Relaxed surfaces of AlKTe4Ta4 (P4/m)

Miller indices refer to the conventional cell with roughly a = 12.3 Å, c = 4.8 Å. A slab's termination, or an adsorbate's site, needn't be the most stable one. Unless it was free, the lattice is the bulk crystal's, which may come from another functional.

A (100) slab (4 Al, 4 K, 16 Ta and 16 Te atoms), relaxed in r2SCAN+rVV10:
40
Lattice="9.6999 0 0 0 12.4368 0 0 0 27.9968" pbc="T T F"
K 0 12.43 7.976
Te 2.434 11.438 10.136
Te 7.266 11.438 10.136
Te 4.85 2.033 10.581
Te 0 2.085 10.59
Ta 0 11.869 11.739
Ta 4.85 11.864 11.732
Te 0 9.023 11.935
Te 4.85 9.02 11.933
Ta 2.432 1.196 11.978
Ta 7.268 1.196 11.978
Ta 2.423 10.416 12.803
Ta 7.277 10.416 12.803
Te 2.426 3.864 12.993
Te 7.274 3.864 12.993
Ta 0 2.265 13.432
Ta 4.85 2.26 13.429
Al 1.213 0.004 13.998
Al 8.486 0.004 13.998
K 0 6.219 14.002
K 4.85 6.218 13.995
Al 3.636 12.433 13.998
Al 6.063 12.433 13.998
Ta 0 10.177 14.568
Ta 4.85 10.172 14.564
Te 2.424 8.573 15.004
Te 7.276 8.573 15.004
Ta 2.427 2.021 15.194
Ta 7.273 2.021 15.194
Ta 2.418 11.241 16.019
Ta 7.282 11.241 16.019
Te 0 3.417 16.064
Te 4.85 3.414 16.062
Ta 0 0.573 16.265
Ta 4.85 0.568 16.258
Te 0 10.404 17.415
Te 4.85 10.352 17.407
Te 2.416 0.999 17.861
Te 7.284 0.999 17.861
K 4.85 0.007 20.02

A (110) slab (8 Al, 8 K, 32 Ta and 32 Te atoms), relaxed in r2SCAN+rVV10:
80
Lattice="9.6999 0 0 0 17.5883 0 0 0 33.1483" pbc="T T F"
K 0 4.518 7.946
K 0 13.064 7.934
Te 4.85 7.813 8.309
Te 0 7.854 8.282
Te 2.432 10.824 8.729
Te 7.268 10.824 8.729
Ta 2.431 8.213 9.893
Ta 7.269 8.213 9.893
Te 2.434 5.358 10.145
Te 7.266 5.358 10.145
Ta 0 9.994 10.168
Ta 4.85 9.991 10.157
Ta 0 6.797 10.972
Ta 4.85 6.786 10.969
Te 4.85 12.65 11.189
Te 0 12.68 11.239
Ta 2.434 11.071 11.585
Ta 7.266 11.071 11.585
Al 1.216 8.798 12.167
Al 3.639 8.793 12.166
Al 6.061 8.793 12.166
Al 8.484 8.798 12.167
Ta 2.425 6.522 12.753
Ta 7.275 6.522 12.753
Te 0 4.924 13.124
Te 4.85 4.921 13.127
Ta 0 10.796 13.37
Ta 4.85 10.797 13.364
Ta 0 7.598 14.168
Ta 4.85 7.598 14.17
Te 2.425 12.237 14.191
Te 7.275 12.237 14.191
Ta 2.427 9.379 14.443
Ta 7.273 9.379 14.443
Te 2.424 6.775 15.611
Te 7.276 6.775 15.611
Te 0 9.747 16.042
Te 4.85 9.75 16.042
K 0 4.398 16.575
K 4.85 4.396 16.574
K 0 13.189 16.576
K 4.85 13.194 16.572
Te 0 16.632 17.107
Te 4.85 16.635 17.106
Te 2.426 2.019 17.537
Te 7.274 2.019 17.537
Ta 2.423 17.003 18.706
Ta 7.277 17.003 18.706
Ta 0 1.196 18.978
Ta 4.85 1.196 18.98
Te 2.425 14.145 18.957
Te 7.275 14.145 18.957
Ta 0 15.585 19.785
Ta 4.85 15.587 19.778
Te 0 3.873 20.022
Te 4.85 3.87 20.024
Ta 2.425 2.272 20.395
Ta 7.275 2.272 20.395
Al 1.211 0.001 20.982
Al 8.489 0.001 20.982
Al 3.634 17.584 20.981
Al 6.066 17.584 20.981
Ta 2.416 15.311 21.563
Ta 7.284 15.311 21.563
Te 4.85 13.702 21.909
Te 0 13.732 21.959
Ta 0 2.008 22.179
Ta 4.85 1.997 22.176
Te 2.416 3.436 23.003
Te 7.284 3.436 23.003
Ta 0 16.391 22.991
Ta 4.85 16.388 22.98
Ta 2.419 0.581 23.255
Ta 7.281 0.581 23.255
Te 2.418 15.558 24.419
Te 7.282 15.558 24.419
Te 0 0.981 24.84
Te 4.85 0.94 24.866
K 4.85 4.276 25.202
K 4.85 13.318 25.215

A (101) slab (6 Al, 6 K, 24 Ta and 24 Te atoms), relaxed in r2SCAN+rVV10 with the first 25 atoms held:
60
Lattice="12.4368 0 0 0 13.349 0 0 0 29.4995" pbc="T T F"
Te 10.373 6.704 12.299
Al 0 3.083 12.408
Ta 0.569 5.632 12.717
Te 11.43 12.394 12.682
Te 3.413 5.446 12.789
Ta 10.175 4.054 13.332
K 6.218 3.524 13.539
Ta 2.262 2.994 13.745
Te 9.023 1.602 14.288
Ta 11.868 1.417 14.36
Te 1.007 8.003 14.395
Al 0 3.965 14.669
Te 2.063 0.344 14.779
Ta 11.242 6.289 15.063
Te 8.575 5.343 15.432
Ta 2.022 5.518 15.364
K 0 11.08 15.798
Ta 10.415 3.292 16.232
Te 3.862 3.467 16.164
Ta 1.194 2.521 16.533
Te 10.373 8.466 16.817
Al 0 4.845 16.927
Te 11.43 0.807 17.201
Ta 0.569 7.394 17.235
Te 3.413 7.209 17.308
Al 12.434 1.269 7.774
Te 10.445 4.921 7.807
Te 3.379 3.611 8.296
Ta 0.554 3.813 8.294
Ta 10.272 2.333 8.88
K 6.22 1.773 9.025
Ta 2.165 1.252 9.302
Te 1.014 6.183 9.846
Te 9.049 13.246 9.755
Ta 11.856 13.119 9.891
Al 0.001 2.214 10.188
Te 1.992 11.953 10.248
Ta 11.244 4.52 10.53
Ta 2.038 3.737 10.846
Te 8.593 3.569 10.877
K 0.038 9.274 11.218
Te 3.842 1.662 11.615
Ta 10.402 1.523 11.713
Ta 1.188 0.737 12.012
Ta 10.206 5.783 17.875
Ta 2.22 4.756 18.279
K 6.213 5.402 18.353
Te 8.961 3.27 18.748
Ta 11.885 3.203 18.86
Te 2.117 2.004 19.244
Te 0.909 9.738 19.309
Al 12.432 5.774 19.381
Ta 11.212 7.95 19.361
Ta 2.023 7.201 19.661
Te 8.763 7.118 20.331
K 12.295 12.967 20.431
Ta 10.367 4.875 20.508
Ta 1.234 4.109 20.808
Te 3.662 5.415 20.984
Te 11.512 2.801 21.947

A (111) slab (6 Al, 6 K, 24 Ta and 24 Te atoms), relaxed in r2SCAN+rVV10 with the first 29 atoms held:
60
Lattice="13.349 0 0 1.7621 13.2322 0 0 0 29.7099" pbc="T T F"
Te 8.006 4.327 12.027
Te 7.903 12.067 12.027
Ta 11.932 7.788 12.144
Ta 10.355 10.659 12.533
Ta 7.06 6.96 12.591
Al 9.384 8.217 12.629
Te 5.346 9.257 12.714
Ta 10.057 5.783 13.407
Te 13.005 10.119 13.436
K 8.063 1.216 13.689
K 2.269 7.832 13.689
Te 4.883 5.544 13.943
Ta 7.831 9.88 13.972
Te 12.542 6.406 14.664
Ta 7.533 5.005 14.846
Al 8.504 7.446 14.75
Ta 10.828 8.704 14.788
Ta 5.955 7.876 15.235
Te 9.985 3.596 15.352
Te 9.882 11.336 15.352
Te 6.244 2.784 16.274
Te 6.14 10.524 16.274
Ta 10.17 6.245 16.391
Ta 5.298 5.417 16.838
Ta 8.593 9.116 16.78
Al 7.622 6.674 16.876
Te 3.584 7.714 16.961
Ta 8.295 4.24 17.654
Te 11.243 8.576 17.683
Te 10.001 6.084 7.603
Te 7.407 10.764 8.19
Ta 8.704 8.344 8.557
K 9.761 2.91 9.324
Ta 11.787 7.173 9.416
K 4.196 9.532 9.404
Te 6.578 7.004 9.715
Ta 9.49 11.336 9.925
Te 14.303 8.17 10.084
Al 10.356 9.028 10.331
Ta 9.334 6.572 10.618
Te 11.701 12.852 10.68
Ta 12.516 10.191 10.759
Ta 7.769 9.38 10.969
Te 11.796 5.044 11.182
K 13.829 6.24 18.008
K 8.096 12.877 18.027
Te 3.166 4.058 18.219
Ta 6.055 8.344 18.22
Te 10.74 4.859 18.934
Ta 5.814 3.584 19.048
Al 6.765 5.925 18.974
Ta 9.07 7.163 19.04
Ta 4.318 6.37 19.441
Te 8.176 2.116 19.596
Te 8.094 9.761 19.61
Te 4.449 8.959 20.506
Ta 8.374 4.773 20.559
Ta 6.855 7.536 20.933
Al 5.824 5.105 21.23
Te 9.461 7.002 21.869

A (221) slab (8 Al, 8 K, 32 Ta and 32 Te atoms), relaxed in r2SCAN+rVV10 with the first 49 atoms held:
80
Lattice="15.7722 0 0 5.9654 14.6005 0 0 0 32.3809" pbc="T T F"
Ta 10.255 8.33 12.132
Ta 6.375 2.84 12.424
Ta 7.374 7.692 12.711
Te 4.539 0.617 12.985
Ta 5.04 5.797 13.02
Al 7.57 5.085 13.091
Te 8.451 1.011 13.199
Te 12.498 7.245 13.518
Te 11.36 3.484 13.773
Ta 3.738 3.216 13.85
K 14.71 4.584 13.907
K 9.807 11.884 13.907
Te 18.06 5.683 14.04
Ta 9.91 5.951 13.963
Te 1.15 1.922 14.295
Te 5.197 8.156 14.614
Al 6.078 4.082 14.722
Ta 8.608 3.37 14.794
Te 9.109 8.55 14.828
Ta 6.275 1.475 15.102
Ta 7.273 6.327 15.39
Ta 3.393 0.837 15.681
Ta 4.391 5.689 15.969
Te 7.522 13.214 16.243
Al 4.588 3.081 16.349
Ta 2.058 3.793 16.277
Te 11.434 13.608 16.457
Te 9.516 5.241 16.776
Te 8.378 1.48 17.031
Ta 0.756 1.212 17.108
K 11.727 2.58 17.164
Ta 6.927 3.948 17.22
K 6.824 9.88 17.164
Te 15.077 3.68 17.297
Te 19.905 14.519 17.553
Te 17.987 6.152 17.871
Al 3.095 2.079 17.979
Ta 5.625 1.367 18.051
Te 6.127 6.547 18.086
Ta 9.257 14.072 18.359
Ta 4.29 4.324 18.647
Ta 6.375 13.434 18.939
Ta 17.18 3.686 19.226
Ta 14.847 1.79 19.535
Te 20.311 11.21 19.5
Al 1.605 1.078 19.607
Te 8.451 11.605 19.714
Te 6.533 3.238 20.033
Te 11.36 14.077 20.289
Te 7.19 6.021 7.837
Ta 9.31 4.887 9.274
Te 7.586 2.676 9.741
Al 10.658 7.184 9.764
Te 11.423 3.154 9.94
Ta 8.036 7.771 9.851
Ta 6.756 5.256 10.617
K 17.88 6.628 10.61
Te 5.322 7.736 10.757
Te 4.123 3.922 11.038
Te 8.241 10.14 11.368
Al 9.069 6.128 11.5
Ta 11.498 5.406 11.6
Ta 9.264 3.52 11.867
Ta 19.668 13.848 20.18
K 3.879 7.882 20.321
K 8.665 0.587 20.425
Ta 3.923 1.944 20.479
Te 12.014 1.403 20.78
Te 15.016 4.243 21.12
Ta 8.583 13.994 21.247
Al 15.769 0.015 21.329
Te 3.107 4.538 21.416
Ta 6.39 12.167 21.505
Ta 1.278 2.249 21.877
Ta 14.308 1.833 22.28
Te 3.571 1.118 23.332
Ta 7.071 14.463 23.569
K 16.604 5.213 24.041
Te 7.054 11.811 24.132
Te 15.549 2.019 24.724

A (221) slab (12 Al, 12 K, 48 Ta and 48 Te atoms), relaxed in r2SCAN+rVV10 with the first 49 atoms held:
120
Lattice="15.7722 0 0 5.9654 14.6005 0 0 0 38.896" pbc="T T F"
Ta 7.273 6.327 15.39
Ta 3.393 0.837 15.681
Ta 4.391 5.689 15.969
Te 7.522 13.214 16.243
Al 4.588 3.081 16.349
Ta 2.058 3.793 16.277
Te 11.434 13.608 16.457
Te 9.516 5.241 16.776
Te 8.378 1.48 17.031
Ta 0.756 1.212 17.108
K 11.727 2.58 17.164
Ta 6.927 3.948 17.22
K 6.824 9.88 17.164
Te 15.077 3.68 17.297
Te 19.905 14.519 17.553
Te 17.987 6.152 17.871
Al 3.095 2.079 17.979
Ta 5.625 1.367 18.051
Te 6.127 6.547 18.086
Ta 9.257 14.072 18.359
Ta 4.29 4.324 18.647
Ta 6.375 13.434 18.939
Ta 17.18 3.686 19.226
Ta 14.847 1.79 19.535
Te 20.311 11.21 19.5
Al 1.605 1.078 19.607
Te 8.451 11.605 19.714
Te 6.533 3.238 20.033
Te 11.36 14.077 20.289
K 8.745 0.577 20.422
K 3.841 7.877 20.422
Ta 19.511 13.81 20.366
Ta 3.944 1.944 20.478
Te 12.094 1.677 20.555
Te 16.922 12.516 20.81
Te 15.004 4.149 21.129
Al 0.112 0.075 21.237
Te 3.144 4.544 21.343
Ta 8.608 13.964 21.309
Ta 6.275 12.068 21.617
Ta 1.307 2.32 21.905
Ta 19.165 11.43 22.196
Ta 14.198 1.682 22.484
Te 17.328 9.207 22.758
Ta 17.83 14.387 22.792
Al 20.36 13.675 22.864
Te 5.468 9.602 22.972
Te 3.55 1.235 23.291
Te 8.378 12.074 23.546
Te 7.157 5.986 7.798
Ta 9.239 4.789 9.227
Te 7.521 2.619 9.728
Al 10.607 7.091 9.711
Ta 7.988 7.719 9.826
Te 11.371 3.078 9.865
Ta 6.724 5.221 10.61
K 17.839 6.63 10.637
Te 5.311 7.72 10.765
Te 4.096 3.926 11.036
Te 8.284 10.091 11.304
Ta 11.469 5.306 11.534
Al 9.034 6.048 11.452
Ta 9.225 3.478 11.849
Ta 10.211 8.201 12.126
Ta 6.359 2.825 12.394
Ta 7.4 7.664 12.702
Te 4.543 0.633 12.985
Ta 5.036 5.81 13.003
Al 7.551 5.068 13.101
Te 8.403 1.004 13.184
Te 12.52 7.199 13.364
Te 11.375 3.47 13.723
K 9.768 11.949 13.836
Ta 3.719 3.213 13.859
Ta 9.901 5.927 13.919
K 14.686 4.612 14.045
Te 18.053 5.702 14.024
Te 1.139 1.928 14.298
Te 5.204 8.158 14.621
Al 6.065 4.071 14.716
Ta 8.611 3.357 14.786
Te 9.173 8.548 14.775
Ta 6.268 1.465 15.107
Ta 16.537 11.811 23.622
K 16.523 5.903 23.67
Ta 6.928 14.541 23.745
K 11.704 13.219 23.762
Te 15.057 14.282 23.813
Te 13.944 10.502 23.928
Te 12.009 2.144 24.4
Al 18.868 12.678 24.49
Te 15.932 2.54 24.608
Ta 5.622 11.965 24.562
Ta 19.061 10.084 24.866
Ta 14.097 0.314 25.162
Ta 16.194 9.446 25.456
Ta 17.177 14.255 25.749
Ta 14.853 12.339 26.039
Al 17.348 11.667 26.103
Te 18.332 7.54 26.227
Te 14.244 7.176 26.363
Ta 13.677 9.875 26.594
Te 6.516 13.831 26.57
Te 5.384 10.073 26.821
K 13.68 3.802 26.879
K 8.653 11.177 26.944
Ta 19.682 12.531 26.986
Te 12.012 12.007 27.259
Te 9.026 0.197 27.624
Ta 18.394 9.982 27.744
Al 15.748 10.552 27.842
Te 12.909 0.53 27.926
Ta 16.297 8.118 28.022
Ta 17.034 12.828 28.388
Ta 14.313 12.377 28.791
Te 19.35 11.728 29.824
Ta 16.891 10.479 30.068
K 10.63 1.248 30.501
Te 17.09 7.813 30.603
Te 15.588 12.656 31.216

A (221) slab (12 Al, 12 K, 48 Ta and 48 Te atoms), relaxed in r2SCAN+rVV10 with the first 49 atoms held:
120
Lattice="15.7722 0 0 5.9654 14.6005 0 0 0 38.896" pbc="T T F"
Ta 7.273 6.327 15.39
Ta 3.393 0.837 15.681
Ta 4.391 5.689 15.969
Te 7.522 13.214 16.243
Al 4.588 3.081 16.349
Ta 2.058 3.793 16.277
Te 11.434 13.608 16.457
Te 9.516 5.241 16.776
Te 8.378 1.48 17.031
Ta 0.756 1.212 17.108
K 11.727 2.58 17.164
Ta 6.927 3.948 17.22
K 6.824 9.88 17.164
Te 15.077 3.68 17.297
Te 19.905 14.519 17.553
Te 17.987 6.152 17.871
Al 3.095 2.079 17.979
Ta 5.625 1.367 18.051
Te 6.127 6.547 18.086
Ta 9.257 14.072 18.359
Ta 4.29 4.324 18.647
Ta 6.375 13.434 18.939
Ta 17.18 3.686 19.226
Ta 14.847 1.79 19.535
Te 20.311 11.21 19.5
Al 1.605 1.078 19.607
Te 8.451 11.605 19.714
Te 6.533 3.238 20.033
Te 11.36 14.077 20.289
K 8.745 0.577 20.422
K 3.841 7.877 20.422
Ta 19.511 13.81 20.366
Ta 3.944 1.944 20.478
Te 12.094 1.677 20.555
Te 16.922 12.516 20.81
Te 15.004 4.149 21.129
Al 0.112 0.075 21.237
Te 3.144 4.544 21.343
Ta 8.608 13.964 21.309
Ta 6.275 12.068 21.617
Ta 1.307 2.32 21.905
Ta 19.165 11.43 22.196
Ta 14.198 1.682 22.484
Te 17.328 9.207 22.758
Ta 17.83 14.387 22.792
Al 20.36 13.675 22.864
Te 5.468 9.602 22.972
Te 3.55 1.235 23.291
Te 8.378 12.074 23.546
Te 7.136 5.981 7.809
Ta 9.243 4.807 9.228
Te 7.523 2.627 9.725
Al 10.605 7.096 9.71
Ta 7.995 7.719 9.824
Te 11.356 3.069 9.874
Ta 6.717 5.222 10.611
K 17.841 6.638 10.633
Te 5.312 7.723 10.767
Te 4.091 3.927 11.04
Te 8.273 10.09 11.314
Ta 11.464 5.313 11.525
Al 9.029 6.049 11.456
Ta 9.223 3.475 11.85
Ta 10.21 8.2 12.12
Ta 6.359 2.829 12.392
Ta 7.395 7.668 12.708
Te 4.541 0.633 12.986
Ta 5.035 5.812 13.006
Al 7.551 5.07 13.1
Te 8.399 1.004 13.185
Te 12.512 7.196 13.372
Te 11.374 3.473 13.721
K 9.773 11.946 13.833
Ta 3.722 3.217 13.857
Ta 9.901 5.928 13.924
K 14.683 4.61 14.038
Te 18.05 5.702 14.026
Te 1.138 1.928 14.298
Te 5.201 8.157 14.626
Al 6.066 4.073 14.716
Ta 8.609 3.359 14.786
Te 9.174 8.55 14.776
Ta 6.271 1.469 15.103
Ta 16.536 11.81 23.621
K 16.526 5.9 23.67
Ta 6.926 14.542 23.742
K 11.702 13.216 23.756
Te 15.053 14.28 23.813
Te 13.943 10.496 23.929
Te 12.006 2.144 24.402
Al 18.866 12.678 24.488
Te 15.93 2.539 24.611
Ta 5.618 11.966 24.562
Ta 19.058 10.084 24.866
Ta 14.093 0.311 25.16
Ta 16.193 9.442 25.457
Ta 17.175 14.251 25.749
Ta 14.852 12.336 26.035
Al 17.347 11.666 26.1
Te 18.328 7.536 26.237
Te 14.24 7.173 26.368
Ta 13.671 9.873 26.593
Te 6.513 13.831 26.573
Te 5.381 10.072 26.822
K 13.68 3.794 26.883
K 8.645 11.174 26.937
Ta 19.676 12.529 26.985
Te 12.002 12 27.26
Te 9.02 0.191 27.625
Ta 18.391 9.981 27.741
Al 15.747 10.552 27.836
Te 12.902 0.524 27.931
Ta 16.29 8.116 28.029
Ta 17.03 12.821 28.388
Ta 14.305 12.373 28.786
Te 19.341 11.713 29.828
Ta 16.881 10.465 30.068
K 10.62 1.239 30.505
Te 17.01 7.8 30.63
Te 15.577 12.643 31.213

A (211) slab (6 Al, 6 K, 24 Ta and 24 Te atoms), relaxed in r2SCAN+rVV10 with the first 27 atoms held:
60
Lattice="13.349 0 0 -3.5241 15.3734 0 0 0 29.2856" pbc="T T F"
Ta 9.065 10.695 12.113
K 0.507 9.297 12.221
Ta 5.298 7.898 12.329
Ta 6.831 12.576 12.886
Te 9.985 5.648 13.006
Ta 4.193 10.602 13.049
Al 6.742 9.96 13.134
Ta 8.295 7.916 13.76
Te 9.481 13.023 13.839
Te 10.78 9.307 13.947
Te 6.358 15.292 13.902
K 8.063 2.938 14.048
Te 1.822 11.942 14.149
Te 6.244 5.957 14.195
Te 3.121 8.226 14.258
Ta 4.307 13.333 14.336
Ta 8.408 10.647 15.048
Al 5.86 11.289 14.963
Te 6.14 0.228 15.091
Ta 5.771 8.673 15.211
Ta 7.303 13.351 15.768
K -1.255 11.953 15.876
Ta 3.536 10.555 15.984
Ta 5.069 15.232 16.541
Te 8.223 8.304 16.661
Ta 2.431 13.258 16.704
Al 4.98 12.616 16.789
Te 6.204 10.247 7.831
Ta 8.542 9.948 9.334
Al 8.549 7.251 9.39
Ta 5.968 7.997 9.488
Te -2.144 10.279 10.199
Te 8.102 12.601 10.242
Te 3.603 9.259 10.487
Te 4.958 5.621 10.59
Ta 6.064 10.671 10.699
Al 7.61 8.656 11.321
Ta 10.06 8.008 11.458
Te 4.392 12.972 11.471
Ta 7.533 6.134 11.592
Te 11.323 0.332 17.422
Ta 6.523 10.58 17.413
K 6.345 5.652 17.608
Te 9.033 11.966 17.628
Ta 6.123 0.491 17.793
Te 7.924 2.611 17.881
Te 4.473 8.594 17.897
Te 1.33 10.807 17.891
Te 0.057 14.784 18.172
Ta 6.606 13.32 18.685
Al 4.028 14.069 18.756
Ta 4.014 11.392 18.852
Ta 9.216 0.527 19.199
Ta 1.831 13.053 19.426
K -3.164 14.553 19.657
Te 6.515 10.885 20.329
Ta 4.912 13.077 20.89
K 4.085 8.664 21.35
Te 7.003 14.832 21.393
Te 2.634 11.732 21.725

A (211) slab (10 Al, 10 K, 40 Ta and 40 Te atoms), relaxed in r2SCAN+rVV10 with the first 27 atoms held:
100
Lattice="13.349 0 0 -3.5241 15.3734 0 0 0 36.5964" pbc="T T F"
Ta 7.303 13.351 15.768
K -1.255 11.953 15.876
Ta 3.536 10.555 15.984
Ta 5.069 15.232 16.541
Te 8.223 8.304 16.661
Ta 2.431 13.258 16.704
Al 4.98 12.616 16.789
Ta 6.533 10.572 17.416
Te 11.243 0.305 17.494
Te 8.12 2.574 17.557
Te 9.017 11.963 17.603
K 6.301 5.594 17.704
Te 0.06 14.598 17.805
Te 4.482 8.614 17.85
Te 1.359 10.883 17.913
Ta 6.069 0.616 17.992
Al 4.098 13.945 18.618
Te 4.378 2.884 18.746
Ta 6.646 13.304 18.703
Ta 4.009 11.329 18.866
Ta 9.065 0.633 19.424
K -3.017 14.609 19.531
Ta 1.774 13.211 19.639
Ta 6.831 2.515 20.197
Te 6.461 10.96 20.317
Ta 4.193 0.541 20.36
Al 3.218 15.272 20.444
Te 6.269 10.169 7.754
Al 8.531 7.256 9.348
Ta 8.551 10.017 9.326
Ta 5.901 8.01 9.475
Te -2.128 10.228 10.118
Te 8.122 12.621 10.235
Te 4.953 5.604 10.488
Te 3.594 9.283 10.461
Ta 6.078 10.675 10.723
Al 7.605 8.654 11.284
Ta 10.068 8.018 11.432
Te 4.414 12.966 11.446
Ta 7.476 6.12 11.555
Ta 9.036 10.658 12.115
K 0.542 9.327 12.155
Ta 5.332 7.933 12.316
Te 9.93 5.63 12.871
Ta 6.85 12.576 12.87
Ta 4.201 10.602 13.031
Al 6.739 9.973 13.147
Ta 8.264 7.93 13.716
Te 9.501 13.015 13.841
Te 10.794 9.244 13.905
Te 6.363 15.274 13.892
K 8.152 2.889 14.024
Te 6.254 5.919 14.133
Te 1.819 11.938 14.14
Te 3.112 8.224 14.251
Ta 4.308 13.336 14.344
Ta 8.414 10.639 15.036
Al 5.859 11.297 14.967
Te 6.143 0.228 15.089
Ta 5.77 8.668 15.193
Ta 4.773 13.234 21.065
Te 9.471 2.992 21.152
Te 6.329 5.258 21.193
Te 7.254 14.641 21.274
K 4.591 8.29 21.428
Te 1.791 1.873 21.461
Te 2.716 11.274 21.512
Te -0.413 13.544 21.592
Ta 4.297 3.263 21.655
Ta 8.395 0.599 22.347
Al 5.854 1.238 22.267
Te 2.554 5.535 22.276
Ta 2.252 14.005 22.513
Ta 7.265 3.302 23.073
K 12.069 2.065 23.175
Ta 3.549 0.519 23.305
Ta 5.016 5.158 23.847
Ta 2.45 3.199 24.019
Te 4.702 13.644 23.999
Al 4.961 2.588 24.104
Ta 6.506 0.557 24.719
Te 7.759 5.677 24.71
Te 9.018 1.945 24.931
K 2.788 10.987 24.904
Ta 2.556 5.815 25.017
Te 1.314 0.755 25.194
Te 4.352 7.934 25.15
Te 0.95 13.929 25.217
Te 0.031 4.741 25.492
Ta 6.582 3.294 25.987
Al 3.987 4.047 26.074
Ta 4.003 1.356 26.159
Ta 5.658 5.871 26.491
Ta 1.803 2.998 26.73
K 10.147 4.533 26.962
Te 6.499 0.872 27.642
Ta 4.887 3.058 28.197
Te 6.977 4.821 28.688
K 0.55 14.006 28.664
Te 2.615 1.701 29.038
